Relaxed surfaces of Bi6TeO12 (R-3)

Miller indices refer to the conventional cell with roughly a = 10.4 Å, c = 9.5 Å. A slab's termination, or an adsorbate's site, needn't be the most stable one. Unless it was free, the lattice is the bulk crystal's, which may come from another functional.

A (11-20) slab (12 Bi, 24 O and 2 Te atoms), relaxed in r2SCAN+rVV10:
38
Lattice="6.765 0 0 -2.4874 8.2774 0 0 0 24.1622" pbc="T T F"
Bi 3.064 5.304 7.411
O 1.931 3.092 7.734
Bi -0.091 3.597 8.08
O 3.914 7.156 8.064
O 1.232 5.703 8.293
O 6.114 1.555 8.577
Bi 3.249 1.721 8.729
O 4.191 4.267 8.825
O 1.759 0.219 9.217
Te 6.642 0 9.579
O -0.057 4.039 10.135
O 2.258 8.078 10.086
Bi 0.775 6.429 10.282
O 3.008 2.456 10.687
O 4.674 6.792 10.724
Bi 4.293 4.617 10.977
O 0.004 1.09 11.195
O 2.207 5.16 11.369
Bi 1.056 3.033 11.777
Bi 4.465 1.106 12.385
O 0.827 7.256 12.793
O 5.517 3.049 12.967
Bi -1.259 7.799 13.186
O -1.64 5.624 13.438
O 2.513 1.682 13.475
Bi 2.259 5.988 13.881
O 5.579 0.099 14.027
O 0.776 4.338 14.077
Te -1.12 4.139 14.583
O 3.762 3.92 14.945
O -1.158 8.149 15.337
Bi 2.272 2.418 15.433
O -0.593 2.583 15.585
O 1.802 6.713 15.869
Bi 5.612 0.542 16.083
O -0.88 5.26 16.098
O 3.59 1.047 16.428
Bi -0.03 7.112 16.752

A (14-50) slab (36 Bi, 72 O and 6 Te atoms), relaxed in r2SCAN+rVV10:
114
Lattice="9.3173 0 0 3.1058 15.9008 0 0 0 28.2714" pbc="T T F"
Bi 3.261 2.43 7.427
Bi 6.368 4.551 7.473
O 5.82 2.567 7.677
O 3.735 4.418 7.673
O 8.381 4.237 8.043
O 1.264 2.629 8.117
O 3.755 1.529 9.246
Bi 6.325 1.18 9.265
O 5.811 5.348 9.309
Bi 3.32 5.695 9.336
Bi 3.211 12.651 9.323
Bi 6.168 14.798 9.292
Te 9.464 3.469 9.407
O 8.377 1.872 9.546
O 1.252 5.059 9.499
O 3.707 14.65 9.548
O 5.694 12.769 9.618
O 10.492 12.921 9.923
O 8.24 14.513 9.878
O 8.381 4.349 10.796
O 5.835 2.389 10.928
O 1.164 2.685 10.891
O 3.77 4.399 10.927
Bi 9.278 6.838 11.131
Bi 0.14 0.093 11.201
Bi 2.898 9.12 11.226
Bi 6.251 11.38 11.153
O 3.629 11.72 11.15
Te 9.354 13.711 11.225
O 10.41 15.37 11.189
O 5.779 15.649 11.187
Bi 3.309 2.247 11.285
Bi 6.216 4.61 11.297
O 8.303 12.094 11.341
O 2.569 7.008 11.462
O 9.859 8.909 11.529
O 7.181 7.05 11.828
O 5.003 8.784 11.786
O 8.297 14.569 12.623
O 10.418 13 12.707
O 5.796 12.581 12.835
O 3.739 14.566 12.828
O 9.746 6.04 13.019
O 7.227 9.61 13.027
Bi 6.38 1.111 13.129
Bi 2.967 5.69 13.119
Te 6.122 8.001 13.134
O 2.532 9.928 13.119
Bi 9.366 10.268 13.093
Bi 9.296 3.38 13.203
Bi 3.202 12.502 13.169
Bi 6.138 14.763 13.196
O 5.056 6.37 13.258
O 8.836 1.266 13.453
O 6.817 3.234 13.498
O 4.216 1.333 13.735
O 2.121 2.913 13.678
O 5.102 8.889 14.537
O 7.196 7.309 14.594
O 2.5 6.988 14.773
O 9.798 8.956 14.819
O 4.261 3.852 15.014
Te 3.196 2.221 15.137
Bi 9.338 6.842 15.068
Bi 2.937 9.111 15.142
Bi 6.286 11.36 15.076
Bi 9.221 13.62 15.103
O 6.785 0.294 15.153
O 2.09 0.612 15.244
Bi 6.35 4.532 15.153
Bi 12.375 15.854 15.178
O 8.889 4.182 15.252
O 8.684 11.557 15.443
O 6.627 13.542 15.437
O 4.126 11.554 15.649
O 11.323 13.123 15.565
O 2.136 3.172 16.443
O 4.314 1.438 16.486
O 8.776 1.313 16.742
O 6.748 3.214 16.81
O 4.121 14.029 16.931
Bi 6.419 1.102 17.046
Bi 3.101 5.612 16.974
Bi 6.008 7.975 16.987
Te 3.069 12.412 17.046
Bi 9.356 3.384 17.141
Bi 9.178 10.129 17.07
O 6.644 10.473 17.085
O 11.331 10.752 17.082
O 8.794 14.402 17.121
Bi 6.172 14.742 17.119
O 5.547 5.823 17.344
O 3.483 7.832 17.344
O 8.154 7.537 17.38
O 10.254 5.873 17.476
O 11.249 13.202 18.348
O 4.183 11.609 18.394
O 10.258 8.35 18.726
O 8.716 11.473 18.723
O 6.729 13.354 18.653
O 8.066 5.163 18.773
Bi 5.997 4.527 18.936
Te 9.17 6.753 18.865
Bi 9.212 13.471 18.949
O 3.506 4.874 18.962
O 5.563 8.693 19.025
Bi 2.993 9.042 19.006
Bi 6.255 11.325 18.98
O 10.253 5.985 20.228
O 8.053 7.592 20.155
O 5.583 5.804 20.598
O 3.497 7.655 20.594
Bi 2.949 5.67 20.798
Bi 6.057 7.791 20.844

A (10-10) slab (24 Bi, 48 O and 4 Te atoms), relaxed in r2SCAN+rVV10:
76
Lattice="9.3173 0 0 0 10.4095 0 0 0 27.7889" pbc="T T F"
Bi 6.318 5.963 7.447
O 3.679 5.871 7.671
Bi 3.205 3.873 7.803
O 5.763 4.054 8.017
O 8.331 5.778 8.07
O 1.207 4.193 8.444
O 5.754 7.089 9.1
Bi 3.274 7.434 9.069
O 1.207 6.837 9.355
Te 0.091 5.263 9.553
Bi 6.248 2.988 9.843
O 3.7 3.333 9.762
O 8.308 3.724 9.968
Bi 2.906 0.774 10.289
O 0.574 0.617 10.619
Bi 9.28 8.934 10.629
O 8.336 6.39 10.758
O 5.009 0.538 10.903
O 3.715 6.468 10.886
O 2.593 9.155 10.911
O 1.104 4.757 11.16
Bi 6.183 6.753 11.192
O 5.786 4.497 11.258
O 7.188 9.247 11.281
Bi 3.254 4.428 11.635
Bi 0.063 2.258 11.914
O 7.226 1.575 11.954
O 2.571 1.957 11.996
Te 6.123 0.023 12.376
O 0.452 8.523 12.629
Bi 2.969 8.175 12.795
O 5.071 8.846 12.799
Bi 9.288 5.928 13.287
O 5.086 1.139 13.592
Bi 6.368 3.706 13.64
O 6.78 5.839 13.605
O 0.521 1.269 13.849
O 2.114 5.567 13.843
O 8.797 3.935 13.94
O 7.203 10.047 13.946
Bi 2.949 1.499 14.149
O 4.232 4.066 14.197
O 2.538 9.775 14.184
Bi 0.03 9.687 14.502
O 4.247 6.768 14.99
Bi 6.349 7.439 14.994
O 8.865 7.091 15.16
Te 3.194 5.182 15.413
O 6.746 3.248 15.792
O 2.091 3.63 15.835
Bi 9.255 2.947 15.875
Bi 6.063 0.777 16.154
O 3.531 0.708 16.53
O 2.129 6.367 16.508
O 8.213 0.447 16.629
Bi 3.134 8.861 16.597
O 4.309 4.667 16.886
O 6.725 6.459 16.878
O 5.602 9.146 16.903
O 0.982 9.225 17.03
O 8.743 4.587 17.17
Bi 0.038 6.68 17.16
Bi 6.411 4.431 17.5
O 1.009 1.481 17.821
Bi 3.069 2.216 17.945
O 5.617 1.871 18.027
Te 9.226 10.351 18.235
O 8.11 8.778 18.434
Bi 6.043 8.181 18.72
O 3.564 8.525 18.689
O 8.11 1.012 19.345
O 0.986 9.836 19.719
O 3.554 1.151 19.772
Bi 6.112 1.332 19.986
O 5.638 9.744 20.118
Bi 2.999 9.651 20.342
